Relaxed crystal structures

Ba2CdO3 (C2/c), relaxed in r2SCAN:
{"group": "C2/c", "cell": {"a": 6.121, "b": 11.782, "c": 12.808, "beta": 94.2}, "sites": [["Ba", "8f", 0.2217, 0.1063, 0.4229], ["Ba", "8f", 0.2298, 0.2079, 0.8504], ["Cd", "8f", 0.213, 0.4942, 0.3393], ["O", "4e", 0, 0.6169, 0.25], ["O", "4e", 0, 0.9817, 0.25], ["O", "8f", 0.1591, 0.3174, 0.3747], ["O", "8f", 0.2021, 0.1034, 0.0256]]}

Ca2ZnO3 (C2/c), relaxed in r2SCAN:
{"group": "C2/c", "cell": {"a": 5.555, "b": 10.326, "c": 11.168, "beta": 93.92}, "sites": [["Ca", "8f", 0.2082, 0.106, 0.4255], ["Ca", "8f", 0.2352, 0.2111, 0.8492], ["Zn", "8f", 0.2129, 0.495, 0.3393], ["O", "4e", 0, 0.6192, 0.25], ["O", "4e", 0, 0.9791, 0.25], ["O", "8f", 0.1516, 0.3163, 0.3737], ["O", "8f", 0.1985, 0.1021, 0.0218]]}

Sr2CdO3 (C2/c), relaxed in r2SCAN:
{"group": "C2/c", "cell": {"a": 5.996, "b": 11.286, "c": 12.078, "beta": 94.16}, "sites": [["Sr", "8f", 0.2027, 0.1069, 0.424], ["Sr", "8f", 0.2316, 0.2103, 0.8511], ["Cd", "8f", 0.2011, 0.4935, 0.3394], ["O", "4e", 0, 0.6305, 0.25], ["O", "4e", 0, 0.9749, 0.25], ["O", "8f", 0.145, 0.3121, 0.3774], ["O", "8f", 0.1899, 0.1043, 0.0206]]}

Sr2CdO3 (Immm), relaxed in r2SCAN:
{"group": "Immm", "cell": {"a": 3.536, "b": 5.059, "c": 10.513}, "sites": [["Sr", "4i", 0, 0, 0.3358], ["Cd", "2a", 0, 0, 0], ["O", "2d", 0.5, 0, 0.5], ["O", "4j", 0.5, 0, 0.1566]]}

Ca2ZnO3 (C2/c), relaxed in HSEsol:
{"group": "C2/c", "cell": {"a": 5.548, "b": 10.225, "c": 11.061, "beta": 93.92}, "sites": [["Ca", "8f", 0.2062, 0.1064, 0.4258], ["Ca", "8f", 0.2358, 0.2112, 0.8491], ["Zn", "8f", 0.2146, 0.4956, 0.3393], ["O", "4e", 0, 0.6189, 0.25], ["O", "4e", 0, 0.9785, 0.25], ["O", "8f", 0.1488, 0.3169, 0.374], ["O", "8f", 0.1955, 0.1023, 0.0215]]}
